Relaxed crystal structures

CeCrF6 (I4/m), relaxed in r2SCAN:
{"group": "I4/m", "cell": {"a": 5.851, "c": 8.414}, "sites": [["Ce", "2a", 0, 0, 0], ["Cr", "2b", 0, 0, 0.5], ["F", "4e", 0, 0, 0.2734], ["F", "8h", 0.2275, 0.3214, 0]]}

RbVF6 (R-3), no spin, relaxed in r2SCAN:
{"group": "R-3", "cell": {"a": 6.402, "c": 15.89}, "sites": [["Rb", "3a", 0, 0, 0], ["V", "3b", 0, 0, 0.5], ["F", "18f", 0.2566, 0.4111, 0.102]]}

RbVF6 (R-3), no spin, relaxed in r2SCAN:
{"group": "R-3", "cell": {"a": 5.438, "c": 14.978}, "sites": [["Rb", "3a", 0, 0, 0], ["V", "3b", 0, 0, 0.5], ["F", "18f", 0.4681, 0.494, 0.0978]]}

KTaF6 (R-3), no spin, relaxed in r2SCAN:
{"group": "R-3", "cell": {"a": 5.587, "c": 17.012}, "sites": [["K", "3a", 0, 0, 0], ["Ta", "3b", 0, 0, 0.5], ["F", "18f", 0.3251, 0.3852, 0.1013]]}

KBiF6 (R-3), no spin, relaxed in r2SCAN:
{"group": "R-3", "cell": {"a": 5.468, "c": 17.581}, "sites": [["K", "3a", 0, 0, 0], ["Bi", "3b", 0, 0, 0.5], ["F", "18f", 0.3463, 0.3772, 0.0995]]}
